Relaxed structures from a DFT study of the bcc W(110) / 3 O atoms per nm² / fcc Cu(111) junction

They can include metastable forms and reference structures, such as a clean host or a free molecule. Learned potentials proposed many of the starting structures, and made any amorphous part.

The stack (Cu90O3W70), relaxed in r2SCAN under constraints:
163
Lattice="8.8611 0 0 -2.2153 11.2348 0 0 0 33" pbc="T T F"
W 2.215 0 6.5
W 6.646 0 6.5
W 0 1.605 6.5
W 4.431 1.605 6.5
W 2.215 3.21 6.5
W 6.646 3.21 6.5
W 0 4.815 6.5
W 4.431 4.815 6.5
W 2.215 6.42 6.5
W 6.646 6.42 6.5
W 0 8.025 6.5
W 4.431 8.025 6.5
W 2.215 9.63 6.5
W 6.646 9.63 6.5
W 0 0 8.741
W 4.431 0 8.741
W 2.215 1.605 8.741
W 6.646 1.605 8.741
W 0 3.21 8.741
W 4.431 3.21 8.741
W 2.215 4.815 8.741
W 6.646 4.815 8.741
W 0 6.42 8.741
W 4.431 6.42 8.741
W 2.215 8.025 8.741
W 6.646 8.025 8.741
W 0 9.63 8.741
W 4.431 9.63 8.741
W 2.216 0 10.982
W 6.652 0.001 10.976
W 0.006 1.613 10.978
W 4.426 1.608 10.982
W 2.221 3.217 10.986
W 6.641 3.217 10.98
W -0.001 4.82 10.984
W 4.43 4.815 10.988
W 2.215 6.419 10.99
W 6.644 6.418 10.981
W 0.007 8.02 10.986
W 4.425 8.019 10.981
W 2.214 9.627 10.983
W 6.649 9.624 10.977
W 0.028 0 13.205
W 4.439 -0.001 13.199
W 2.241 1.611 13.238
W 6.635 1.615 13.192
W 0.009 3.231 13.206
W 4.437 3.219 13.248
W 2.229 4.815 13.238
W 6.651 4.819 13.232
W 0.015 6.419 13.236
W 4.436 6.416 13.234
W 2.223 8.018 13.249
W 6.655 8.004 13.205
W 0.025 9.621 13.235
W 4.422 9.622 13.194
W 6.615 0.001 15.336
W -0.063 1.662 15.348
W 6.589 9.578 15.348
W 2.469 0.004 15.444
W 4.568 1.625 15.512
W 2.241 3.184 15.509
W 6.684 3.263 15.476
W 0.031 4.823 15.451
W 4.432 4.811 15.482
W 2.226 6.4 15.472
W 6.67 6.438 15.458
W 0.025 8.046 15.507
W 4.471 7.978 15.473
W 2.35 9.612 15.513
O 8.268 0 16.51
O 1.495 1.462 16.555
O -0.712 9.772 16.553
Cu 1.588 4.99 17.674
Cu 6.007 4.988 17.67
Cu -0.62 6.251 17.657
Cu 3.789 6.261 17.684
Cu 5.665 0.004 17.842
Cu 5.815 2.474 17.83
Cu 3.724 3.701 17.774
Cu 8.124 3.709 17.75
Cu 1.518 7.549 17.757
Cu 5.911 7.532 17.758
Cu 3.606 8.776 17.83
Cu 3.592 1.242 17.988
Cu 1.377 10.006 17.985
Cu 7.93 1.29 18.105
Cu 5.723 9.949 18.112
Cu 1.422 2.606 18.171
Cu -0.789 8.634 18.168
Cu 1.41 0.004 18.289
Cu 0.044 4.962 19.827
Cu 4.478 5.015 19.845
Cu 2.262 6.249 19.845
Cu 6.692 6.246 19.824
Cu 6.639 3.745 19.882
Cu 4.429 7.505 19.886
Cu 4.347 0.004 20.043
Cu 6.529 1.244 20.032
Cu 4.399 2.522 19.981
Cu 2.258 3.804 20.01
Cu 0.039 7.419 20
Cu 2.182 8.725 19.974
Cu 4.315 10.001 20.034
Cu 2.188 1.285 20.132
Cu -0.065 2.5 20.059
Cu 6.586 8.725 20.061
Cu -0.028 9.948 20.129
Cu 6.539 11.234 20.117
Cu 0.753 3.75 22.045
Cu 5.19 3.764 22.015
Cu 3.001 5.013 22.021
Cu 7.418 4.992 21.968
Cu 0.78 6.206 22.013
Cu 5.208 6.247 21.976
Cu -1.46 7.465 22.045
Cu 2.975 7.476 22.012
Cu 0.72 1.251 22.111
Cu 5.146 1.258 22.078
Cu 2.968 2.524 22.092
Cu 7.364 2.506 22.063
Cu 0.751 8.7 22.087
Cu 5.154 8.727 22.066
Cu -1.494 9.972 22.112
Cu 2.93 9.975 22.076
Cu 0.728 11.23 22.115
Cu 5.131 11.233 22.103
Cu 3.724 1.235 24.117
Cu 8.154 1.235 24.117
Cu 1.508 2.483 24.117
Cu 5.939 2.483 24.117
Cu -0.707 3.731 24.117
Cu 3.724 3.731 24.117
Cu 1.508 4.98 24.117
Cu 5.939 4.98 24.117
Cu -0.707 6.228 24.117
Cu 3.724 6.228 24.117
Cu 1.508 7.476 24.117
Cu 5.939 7.476 24.117
Cu -0.707 8.725 24.117
Cu 3.724 8.725 24.117
Cu 1.508 9.973 24.117
Cu 5.939 9.973 24.117
Cu -0.707 11.221 24.117
Cu 3.724 11.221 24.117
Cu 2.275 1.235 26.183
Cu 6.706 1.235 26.183
Cu 0.06 2.483 26.183
Cu 4.49 2.483 26.183
Cu 2.275 3.731 26.183
Cu 6.706 3.731 26.183
Cu 0.06 4.98 26.183
Cu 4.49 4.98 26.183
Cu 2.275 6.228 26.183
Cu 6.706 6.228 26.183
Cu 0.06 7.476 26.183
Cu 4.49 7.476 26.183
Cu 2.275 8.725 26.183
Cu 6.706 8.725 26.183
Cu 0.06 9.973 26.183
Cu 4.49 9.973 26.183
Cu -2.155 11.221 26.183
Cu 2.275 11.221 26.183

One of the parted halves (Cu13O3W70), relaxed in r2SCAN with the first 28 atoms held:
86
Lattice="8.8611 0 0 -2.2153 11.2348 0 0 0 33" pbc="T T F"
W 2.215 0 6.5
W 6.646 0 6.5
W 0 1.605 6.5
W 4.431 1.605 6.5
W 2.215 3.21 6.5
W 6.646 3.21 6.5
W 0 4.815 6.5
W 4.431 4.815 6.5
W 2.215 6.42 6.5
W 6.646 6.42 6.5
W 0 8.025 6.5
W 4.431 8.025 6.5
W 2.215 9.63 6.5
W 6.646 9.63 6.5
W 0 0 8.741
W 4.431 0 8.741
W 2.215 1.605 8.741
W 6.646 1.605 8.741
W 0 3.21 8.741
W 4.431 3.21 8.741
W 2.215 4.815 8.741
W 6.646 4.815 8.741
W 0 6.42 8.741
W 4.431 6.42 8.741
W 2.215 8.025 8.741
W 6.646 8.025 8.741
W 0 9.63 8.741
W 4.431 9.63 8.741
W 2.215 0 10.981
W -0.003 1.606 10.975
W 4.431 1.605 10.981
W 2.211 3.213 10.983
W 6.646 3.212 10.983
W 0.003 4.817 10.99
W 4.424 4.814 10.985
W 2.217 6.42 10.995
W 6.641 6.419 10.99
W 0.002 8.022 10.99
W 4.426 8.023 10.987
W 2.21 9.626 10.985
W 6.649 9.627 10.983
W 4.429 11.231 10.976
W 8.852 0.004 13.195
W 2.205 1.607 13.2
W 6.639 1.604 13.196
W 0.003 3.208 13.224
W 4.41 3.213 13.215
W 6.641 4.815 13.211
W 0.003 6.42 13.233
W 6.642 8.025 13.212
W 0.007 9.629 13.232
W 4.41 9.628 13.212
W 2.207 11.23 13.206
W 2.207 4.809 13.264
W 4.401 6.419 13.258
W 2.209 8.031 13.266
W 2.202 0.026 15.387
W 0 1.616 15.391
W 4.384 1.623 15.38
W 6.6 3.189 15.417
W 6.679 6.419 15.38
W 6.599 9.636 15.404
W 4.4 11.187 15.391
W 2.208 3.28 15.52
W -0.097 4.793 15.475
W 4.485 4.827 15.472
W 2.061 6.415 15.512
W -0.088 8.047 15.492
W 4.48 8.002 15.475
W 2.221 9.561 15.53
O 5.114 6.415 16.626
O 2.92 4.896 16.739
O 2.918 7.929 16.743
Cu 4.867 0.168 17.433
Cu 7.084 1.465 17.445
Cu 0.425 0.079 17.457
Cu 2.659 1.457 17.46
Cu 5.055 2.821 17.516
Cu -0.592 6.4 17.485
Cu 5.011 10.018 17.527
Cu 0.471 2.593 17.639
Cu 0.454 10.156 17.579
Cu 7.45 4.071 17.662
Cu -1.463 8.712 17.653
Cu 1.162 4.876 17.765
Cu 1.172 7.896 17.781

One of the parted halves (Cu12O3W70), relaxed in r2SCAN with the first 28 atoms held:
85
Lattice="8.8611 0 0 -2.2153 11.2348 0 0 0 33" pbc="T T F"
W 2.215 0 6.5
W 6.646 0 6.5
W 0 1.605 6.5
W 4.431 1.605 6.5
W 2.215 3.21 6.5
W 6.646 3.21 6.5
W 0 4.815 6.5
W 4.431 4.815 6.5
W 2.215 6.42 6.5
W 6.646 6.42 6.5
W 0 8.025 6.5
W 4.431 8.025 6.5
W 2.215 9.63 6.5
W 6.646 9.63 6.5
W 0 0 8.741
W 4.431 0 8.741
W 2.215 1.605 8.741
W 6.646 1.605 8.741
W 0 3.21 8.741
W 4.431 3.21 8.741
W 2.215 4.815 8.741
W 6.646 4.815 8.741
W 0 6.42 8.741
W 4.431 6.42 8.741
W 2.215 8.025 8.741
W 6.646 8.025 8.741
W 0 9.63 8.741
W 4.431 9.63 8.741
W 2.214 0 10.98
W -0.003 1.608 10.975
W 4.431 1.606 10.982
W 2.211 3.213 10.986
W 6.646 3.213 10.985
W 0.004 4.816 10.991
W 4.425 4.815 10.987
W 2.217 6.418 10.996
W 6.641 6.419 10.991
W 0.001 8.022 10.988
W 4.427 8.022 10.986
W 2.21 9.626 10.981
W 6.648 9.628 10.98
W 4.43 11.232 10.977
W 8.851 0.009 13.195
W 2.203 1.612 13.203
W 6.639 1.607 13.199
W 0 3.205 13.229
W 4.41 3.215 13.218
W 6.637 4.814 13.217
W -0.001 6.417 13.229
W 6.639 8.02 13.217
W 0.006 9.635 13.222
W 4.41 9.626 13.205
W 2.204 11.23 13.2
W 2.209 4.81 13.267
W 4.408 6.416 13.266
W 2.21 8.026 13.256
W 2.206 0.014 15.392
W -0.001 1.613 15.416
W 4.379 1.626 15.384
W 6.594 3.195 15.429
W 6.681 6.421 15.421
W 6.584 9.65 15.387
W 4.385 11.189 15.376
W 2.207 3.263 15.524
W -0.093 4.797 15.455
W 4.478 4.833 15.481
W 2.045 6.433 15.524
W 4.466 7.998 15.479
W -0.086 8.053 15.452
W 2.215 9.539 15.52
O 5.097 6.412 16.649
O 2.902 4.906 16.737
O 2.858 7.939 16.688
Cu 4.767 0.121 17.402
Cu 7.014 1.447 17.434
Cu -0.346 6.495 17.424
Cu 0.272 9.834 17.428
Cu 2.608 1.415 17.462
Cu 5.011 2.822 17.515
Cu 7.049 8.5 17.534
Cu 4.888 9.988 17.502
Cu -1.864 11.228 17.457
Cu 7.516 4.104 17.648
Cu 0.411 2.455 17.731
Cu 1.157 4.687 17.742

One of the parted halves (Cu73), relaxed in r2SCAN with the first 36 atoms held:
73
Lattice="8.8611 0 0 -2.2153 11.2348 0 0 0 33" pbc="T T F"
Cu 0.233 0.173 23.769
Cu 4.664 0.173 23.769
Cu 2.449 1.421 23.769
Cu 6.879 1.421 23.769
Cu 0.233 2.669 23.769
Cu 4.664 2.669 23.769
Cu 2.449 3.918 23.769
Cu 6.879 3.918 23.769
Cu 0.233 5.166 23.769
Cu 4.664 5.166 23.769
Cu 2.449 6.414 23.769
Cu 6.879 6.414 23.769
Cu 0.233 7.663 23.769
Cu 4.664 7.663 23.769
Cu 2.449 8.911 23.769
Cu 6.879 8.911 23.769
Cu 0.233 10.159 23.769
Cu 4.664 10.159 23.769
Cu 3.215 0.173 25.834
Cu 7.646 0.173 25.834
Cu 1 1.421 25.834
Cu 5.431 1.421 25.834
Cu 3.215 2.669 25.834
Cu 7.646 2.669 25.834
Cu 1 3.918 25.834
Cu 5.431 3.918 25.834
Cu 3.215 5.166 25.834
Cu 7.646 5.166 25.834
Cu 1 6.414 25.834
Cu 5.431 6.414 25.834
Cu -1.215 7.663 25.834
Cu 3.215 7.663 25.834
Cu 1 8.911 25.834
Cu 5.431 8.911 25.834
Cu -1.215 10.159 25.834
Cu 3.215 10.159 25.834
Cu 1.705 7.655 17.851
Cu 3.125 5.179 19.646
Cu 3.129 10.158 19.647
Cu 3.131 0.186 19.676
Cu 7.56 0.176 19.68
Cu 0.913 1.426 19.679
Cu 5.344 1.424 19.676
Cu 3.129 2.677 19.676
Cu 7.557 2.67 19.679
Cu 0.912 3.912 19.679
Cu 5.341 3.92 19.674
Cu 7.556 5.161 19.679
Cu 0.9 6.397 19.674
Cu 5.357 6.413 19.677
Cu -1.291 7.665 19.655
Cu 3.169 7.669 19.685
Cu 0.904 8.934 19.671
Cu 5.359 8.917 19.678
Cu -1.302 10.17 19.679
Cu 1.682 0.175 21.719
Cu 6.105 0.173 21.713
Cu 3.895 1.428 21.72
Cu 8.325 1.425 21.722
Cu 1.681 2.673 21.722
Cu 6.108 2.674 21.72
Cu -0.534 3.923 21.72
Cu 3.892 3.93 21.711
Cu 1.682 5.174 21.715
Cu 6.111 5.168 21.722
Cu -0.531 6.419 21.718
Cu 3.893 6.42 21.718
Cu 1.68 7.668 21.74
Cu 6.116 7.665 21.712
Cu -0.532 8.912 21.716
Cu 3.892 8.916 21.719
Cu 1.681 10.161 21.715
Cu 6.111 10.164 21.723

One of the parted halves (Cu11O3W70), relaxed in r2SCAN with the first 28 atoms held:
84
Lattice="8.8611 0 0 -2.2153 11.2348 0 0 0 33" pbc="T T F"
W 2.215 0 6.5
W 6.646 0 6.5
W 0 1.605 6.5
W 4.431 1.605 6.5
W 2.215 3.21 6.5
W 6.646 3.21 6.5
W 0 4.815 6.5
W 4.431 4.815 6.5
W 2.215 6.42 6.5
W 6.646 6.42 6.5
W 0 8.025 6.5
W 4.431 8.025 6.5
W 2.215 9.63 6.5
W 6.646 9.63 6.5
W 0 0 8.741
W 4.431 0 8.741
W 2.215 1.605 8.741
W 6.646 1.605 8.741
W 0 3.21 8.741
W 4.431 3.21 8.741
W 2.215 4.815 8.741
W 6.646 4.815 8.741
W 0 6.42 8.741
W 4.431 6.42 8.741
W 2.215 8.025 8.741
W 6.646 8.025 8.741
W 0 9.63 8.741
W 4.431 9.63 8.741
W 2.214 0.001 10.98
W -0.005 1.607 10.975
W 4.433 1.606 10.982
W 2.212 3.213 10.982
W 6.646 3.212 10.985
W 0.003 4.817 10.99
W 4.427 4.817 10.986
W 2.218 6.42 10.997
W 6.641 6.42 10.992
W 0.002 8.022 10.989
W 4.429 8.021 10.988
W 2.211 9.627 10.983
W 6.648 9.628 10.983
W 4.43 11.231 10.977
W 8.849 0.001 13.196
W 2.199 1.613 13.197
W 6.64 1.603 13.2
W 0.002 3.203 13.227
W 4.412 3.218 13.212
W 6.637 4.814 13.225
W -0.006 6.421 13.229
W 6.637 8.024 13.223
W 0.004 9.633 13.224
W 4.41 9.629 13.213
W 2.205 11.229 13.201
W 2.208 4.815 13.256
W 4.417 6.422 13.271
W 2.209 8.027 13.257
W 2.212 0.012 15.394
W 0.009 1.608 15.417
W 4.361 1.632 15.365
W 6.589 3.174 15.419
W -0.089 4.793 15.447
W 6.68 6.421 15.446
W 6.586 9.656 15.406
W 4.375 11.193 15.394
W 2.202 3.305 15.52
W 4.472 4.841 15.488
W 2.036 6.416 15.517
W -0.082 8.045 15.45
W 4.466 7.997 15.491
W 2.207 9.54 15.527
O 2.852 4.898 16.679
O 5.076 6.422 16.673
O 2.842 7.935 16.681
Cu 4.665 0.152 17.388
Cu 2.43 1.491 17.409
Cu 6.958 1.481 17.434
Cu 0.182 3.007 17.435
Cu -0.294 6.418 17.392
Cu 0.193 9.835 17.416
Cu 0.302 0.076 17.455
Cu 4.907 2.838 17.494
Cu 7.01 4.422 17.52
Cu 7.021 8.43 17.522
Cu 4.88 10.004 17.515

One of the parted halves (Cu74), relaxed in r2SCAN with the first 36 atoms held:
74
Lattice="8.8611 0 0 -2.2153 11.2348 0 0 0 33" pbc="T T F"
Cu 0.233 0.173 23.769
Cu 4.664 0.173 23.769
Cu 2.449 1.421 23.769
Cu 6.879 1.421 23.769
Cu 0.233 2.669 23.769
Cu 4.664 2.669 23.769
Cu 2.449 3.918 23.769
Cu 6.879 3.918 23.769
Cu 0.233 5.166 23.769
Cu 4.664 5.166 23.769
Cu 2.449 6.414 23.769
Cu 6.879 6.414 23.769
Cu 0.233 7.663 23.769
Cu 4.664 7.663 23.769
Cu 2.449 8.911 23.769
Cu 6.879 8.911 23.769
Cu 0.233 10.159 23.769
Cu 4.664 10.159 23.769
Cu 3.215 0.173 25.834
Cu 7.646 0.173 25.834
Cu 1 1.421 25.834
Cu 5.431 1.421 25.834
Cu 3.215 2.669 25.834
Cu 7.646 2.669 25.834
Cu 1 3.918 25.834
Cu 5.431 3.918 25.834
Cu 3.215 5.166 25.834
Cu 7.646 5.166 25.834
Cu 1 6.414 25.834
Cu 5.431 6.414 25.834
Cu -1.215 7.663 25.834
Cu 3.215 7.663 25.834
Cu 1 8.911 25.834
Cu 5.431 8.911 25.834
Cu -1.215 10.159 25.834
Cu 3.215 10.159 25.834
Cu 1.702 5.201 17.82
Cu 1.698 7.634 17.817
Cu 3.126 2.684 19.643
Cu 3.123 10.156 19.643
Cu 3.129 0.19 19.669
Cu 7.556 0.174 19.676
Cu 0.913 1.42 19.675
Cu 5.342 1.421 19.677
Cu 7.558 2.663 19.68
Cu 0.905 3.894 19.671
Cu 5.357 3.913 19.678
Cu 3.174 5.166 19.671
Cu 7.56 5.158 19.666
Cu 0.88 6.419 19.686
Cu 5.37 6.417 19.681
Cu -1.301 7.676 19.662
Cu 3.172 7.673 19.67
Cu 0.902 8.946 19.667
Cu 5.355 8.919 19.677
Cu -1.306 10.172 19.677
Cu 1.683 0.176 21.717
Cu 6.105 0.169 21.712
Cu 3.891 1.433 21.712
Cu 8.327 1.424 21.719
Cu 1.682 2.674 21.717
Cu 6.111 2.67 21.723
Cu -0.53 3.922 21.72
Cu 3.892 3.922 21.717
Cu 1.684 5.176 21.73
Cu 6.112 5.167 21.718
Cu -0.534 6.419 21.716
Cu 3.893 6.418 21.717
Cu 1.68 7.665 21.729
Cu 6.114 7.668 21.719
Cu -0.534 8.915 21.717
Cu 3.893 8.913 21.717
Cu 1.68 10.165 21.717
Cu 6.109 10.164 21.722

One of the parted halves (Cu13O2W70), relaxed in r2SCAN with the first 28 atoms held:
85
Lattice="8.8611 0 0 -2.2153 11.2348 0 0 0 33" pbc="T T F"
W 2.215 0 6.5
W 6.646 0 6.5
W 0 1.605 6.5
W 4.431 1.605 6.5
W 2.215 3.21 6.5
W 6.646 3.21 6.5
W 0 4.815 6.5
W 4.431 4.815 6.5
W 2.215 6.42 6.5
W 6.646 6.42 6.5
W 0 8.025 6.5
W 4.431 8.025 6.5
W 2.215 9.63 6.5
W 6.646 9.63 6.5
W 0 0 8.741
W 4.431 0 8.741
W 2.215 1.605 8.741
W 6.646 1.605 8.741
W 0 3.21 8.741
W 4.431 3.21 8.741
W 2.215 4.815 8.741
W 6.646 4.815 8.741
W 0 6.42 8.741
W 4.431 6.42 8.741
W 2.215 8.025 8.741
W 6.646 8.025 8.741
W 0 9.63 8.741
W 4.431 9.63 8.741
W 0 1.608 10.975
W 4.432 1.609 10.977
W 2.213 3.217 10.98
W 6.65 3.217 10.982
W -0.001 4.821 10.992
W 4.43 4.82 10.986
W 2.215 6.42 11.008
W 6.643 6.421 10.998
W -0.002 8.019 10.992
W 4.431 8.02 10.987
W 2.213 9.623 10.979
W 6.649 9.624 10.982
W 0.002 11.232 10.976
W 4.43 11.231 10.977
W 0.005 0.008 13.193
W 2.218 1.604 13.192
W 6.654 1.601 13.193
W 0.003 3.213 13.215
W 4.435 3.217 13.205
W 2.225 4.823 13.238
W 6.638 4.818 13.241
W 2.225 8.018 13.238
W 6.641 8.022 13.242
W 0 9.628 13.212
W 4.435 9.621 13.206
W 2.221 11.232 13.192
W -0.022 6.421 13.256
W 4.451 6.419 13.275
W 2.228 0.017 15.404
W 0.016 1.588 15.412
W 4.443 1.614 15.382
W 2.26 3.197 15.413
W 6.631 3.219 15.41
W 0.018 4.773 15.432
W 0.022 8.069 15.435
W 2.259 9.646 15.412
W 6.631 9.623 15.41
W 4.446 11.229 15.39
W 4.432 4.853 15.509
W 2.155 6.422 15.486
W 4.431 7.989 15.506
W 6.744 6.422 15.661
O 3.85 6.422 16.701
Cu 4.278 0.016 17.394
Cu 2.057 1.6 17.416
Cu 6.523 1.612 17.391
Cu -0.179 3.044 17.436
Cu 4.273 3.027 17.429
Cu 0.078 6.418 17.445
Cu -0.182 9.806 17.435
Cu 4.267 9.811 17.432
Cu 6.514 11.215 17.413
Cu 1.824 4.508 17.478
Cu 1.819 8.343 17.483
Cu 6.54 4.445 17.557
O 6.854 6.424 17.624
Cu 6.539 8.399 17.56

One of the parted halves (Cu72O), relaxed in r2SCAN with the first 36 atoms held:
73
Lattice="8.8611 0 0 -2.2153 11.2348 0 0 0 33" pbc="T T F"
Cu 0.233 0.173 23.769
Cu 4.664 0.173 23.769
Cu 2.449 1.421 23.769
Cu 6.879 1.421 23.769
Cu 0.233 2.669 23.769
Cu 4.664 2.669 23.769
Cu 2.449 3.918 23.769
Cu 6.879 3.918 23.769
Cu 0.233 5.166 23.769
Cu 4.664 5.166 23.769
Cu 2.449 6.414 23.769
Cu 6.879 6.414 23.769
Cu 0.233 7.663 23.769
Cu 4.664 7.663 23.769
Cu 2.449 8.911 23.769
Cu 6.879 8.911 23.769
Cu 0.233 10.159 23.769
Cu 4.664 10.159 23.769
Cu 3.215 0.173 25.834
Cu 7.646 0.173 25.834
Cu 1 1.421 25.834
Cu 5.431 1.421 25.834
Cu 3.215 2.669 25.834
Cu 7.646 2.669 25.834
Cu 1 3.918 25.834
Cu 5.431 3.918 25.834
Cu 3.215 5.166 25.834
Cu 7.646 5.166 25.834
Cu 1 6.414 25.834
Cu 5.431 6.414 25.834
Cu -1.215 7.663 25.834
Cu 3.215 7.663 25.834
Cu 1 8.911 25.834
Cu 5.431 8.911 25.834
Cu -1.215 10.159 25.834
Cu 3.215 10.159 25.834
O 0.154 7.675 18.53
Cu 0.956 6.351 19.584
Cu -1.391 7.673 19.586
Cu 0.957 8.993 19.584
Cu 3.139 0.212 19.688
Cu 7.556 0.191 19.679
Cu 0.92 1.436 19.679
Cu 5.352 1.44 19.68
Cu 3.139 2.675 19.68
Cu 7.565 2.671 19.676
Cu 0.922 3.898 19.691
Cu 5.343 3.921 19.678
Cu 7.537 5.135 19.697
Cu 3.146 5.156 19.692
Cu 5.325 6.413 19.691
Cu 3.166 7.673 19.704
Cu 5.324 8.935 19.691
Cu -1.325 10.208 19.698
Cu 3.144 10.191 19.689
Cu 1.686 0.179 21.722
Cu 6.115 0.19 21.729
Cu 3.902 1.435 21.729
Cu 8.332 1.433 21.722
Cu 1.69 2.674 21.73
Cu 6.117 2.68 21.722
Cu -0.529 3.928 21.722
Cu 3.9 3.923 21.731
Cu 1.67 5.188 21.693
Cu 6.111 5.179 21.725
Cu -0.534 6.427 21.702
Cu 3.885 6.423 21.733
Cu 1.668 7.671 21.705
Cu 6.126 7.673 21.695
Cu -0.534 8.916 21.702
Cu 3.884 8.925 21.733
Cu 1.67 10.157 21.694
Cu 6.11 10.168 21.725

One of the parted halves (Cu13O3W70), relaxed in r2SCAN with the first 28 atoms held:
86
Lattice="8.8611 0 0 -2.2153 11.2348 0 0 0 33" pbc="T T F"
W 2.215 0 6.5
W 6.646 0 6.5
W 0 1.605 6.5
W 4.431 1.605 6.5
W 2.215 3.21 6.5
W 6.646 3.21 6.5
W 0 4.815 6.5
W 4.431 4.815 6.5
W 2.215 6.42 6.5
W 6.646 6.42 6.5
W 0 8.025 6.5
W 4.431 8.025 6.5
W 2.215 9.63 6.5
W 6.646 9.63 6.5
W 0 0 8.741
W 4.431 0 8.741
W 2.215 1.605 8.741
W 6.646 1.605 8.741
W 0 3.21 8.741
W 4.431 3.21 8.741
W 2.215 4.815 8.741
W 6.646 4.815 8.741
W 0 6.42 8.741
W 4.431 6.42 8.741
W 2.215 8.025 8.741
W 6.646 8.025 8.741
W 0 9.63 8.741
W 4.431 9.63 8.741
W 0.001 1.602 10.974
W 4.435 1.606 10.975
W 2.214 3.213 10.972
W 6.648 3.216 10.975
W 0 4.82 10.983
W 4.429 4.821 10.983
W 2.218 6.426 10.993
W 6.641 6.426 10.992
W -0.003 8.026 10.997
W 4.433 8.026 11.001
W 2.218 9.625 10.991
W 6.647 9.624 10.992
W 0.006 11.231 10.978
W 4.43 11.23 10.979
W 2.223 1.602 13.186
W 6.661 1.605 13.187
W 0.003 3.207 13.197
W 4.446 3.216 13.193
W 2.227 4.818 13.217
W 6.645 4.821 13.228
W -0.007 6.422 13.222
W 0.005 9.636 13.236
W -2.206 11.225 13.204
W 2.224 11.228 13.212
W 4.443 6.419 13.263
W 2.224 8.034 13.256
W 6.64 8.026 13.27
W 4.436 9.623 13.253
W 2.217 0.014 15.41
W 6.708 0.017 15.391
W 0.021 1.593 15.384
W 4.466 1.623 15.358
W 2.262 3.195 15.38
W 6.632 3.234 15.407
W 0.011 4.784 15.418
W 2.155 6.381 15.412
W 4.455 4.868 15.491
W 6.742 6.48 15.495
W 0.077 8.033 15.459
W 2.216 9.642 15.505
W 6.654 9.593 15.529
W 4.361 8.038 15.558
O 3.743 6.357 16.673
O 5.982 7.949 16.776
O 3.245 8.894 17.156
Cu 2.119 1.648 17.433
Cu 6.608 1.642 17.415
Cu -0.067 3.113 17.42
Cu 4.374 3.063 17.401
Cu 6.78 4.619 17.422
Cu 8.808 0.182 17.464
Cu 4.31 0.362 17.486
Cu 2.01 4.466 17.48
Cu 0.08 6.106 17.473
Cu 0.005 10.201 17.61
Cu 1.425 8.148 17.661
Cu 4.334 10.41 17.747
Cu -1.129 8.138 17.766

One of the parted halves (Cu72), relaxed in r2SCAN with the first 36 atoms held:
72
Lattice="8.8611 0 0 -2.2153 11.2348 0 0 0 33" pbc="T T F"
Cu 0.233 0.173 23.769
Cu 4.664 0.173 23.769
Cu 2.449 1.421 23.769
Cu 6.879 1.421 23.769
Cu 0.233 2.669 23.769
Cu 4.664 2.669 23.769
Cu 2.449 3.918 23.769
Cu 6.879 3.918 23.769
Cu 0.233 5.166 23.769
Cu 4.664 5.166 23.769
Cu 2.449 6.414 23.769
Cu 6.879 6.414 23.769
Cu 0.233 7.663 23.769
Cu 4.664 7.663 23.769
Cu 2.449 8.911 23.769
Cu 6.879 8.911 23.769
Cu 0.233 10.159 23.769
Cu 4.664 10.159 23.769
Cu 3.215 0.173 25.834
Cu 7.646 0.173 25.834
Cu 1 1.421 25.834
Cu 5.431 1.421 25.834
Cu 3.215 2.669 25.834
Cu 7.646 2.669 25.834
Cu 1 3.918 25.834
Cu 5.431 3.918 25.834
Cu 3.215 5.166 25.834
Cu 7.646 5.166 25.834
Cu 1 6.414 25.834
Cu 5.431 6.414 25.834
Cu -1.215 7.663 25.834
Cu 3.215 7.663 25.834
Cu 1 8.911 25.834
Cu 5.431 8.911 25.834
Cu -1.215 10.159 25.834
Cu 3.215 10.159 25.834
Cu 3.133 0.176 19.678
Cu 7.563 0.178 19.682
Cu 0.917 1.426 19.679
Cu 5.348 1.426 19.678
Cu 3.132 2.673 19.68
Cu 7.561 2.674 19.678
Cu 0.915 3.922 19.679
Cu 5.345 3.922 19.675
Cu 3.13 5.17 19.677
Cu 7.562 5.17 19.677
Cu 0.916 6.419 19.676
Cu 5.345 6.417 19.677
Cu -1.299 7.666 19.678
Cu 3.13 7.667 19.677
Cu 0.915 8.915 19.678
Cu 5.347 8.915 19.679
Cu -1.298 10.164 19.679
Cu 3.132 10.164 19.677
Cu 1.679 0.177 21.721
Cu 6.109 0.179 21.722
Cu 3.895 1.427 21.72
Cu 8.327 1.427 21.722
Cu 1.68 2.676 21.722
Cu 6.109 2.675 21.72
Cu -0.536 3.924 21.72
Cu 3.897 3.926 21.721
Cu 1.68 5.172 21.72
Cu 6.112 5.17 21.72
Cu -0.535 6.418 21.721
Cu 3.894 6.421 21.72
Cu 1.678 7.669 21.719
Cu 6.111 7.665 21.72
Cu -0.537 8.915 21.721
Cu 3.894 8.917 21.72
Cu 1.679 10.166 21.72
Cu 6.11 10.163 21.722
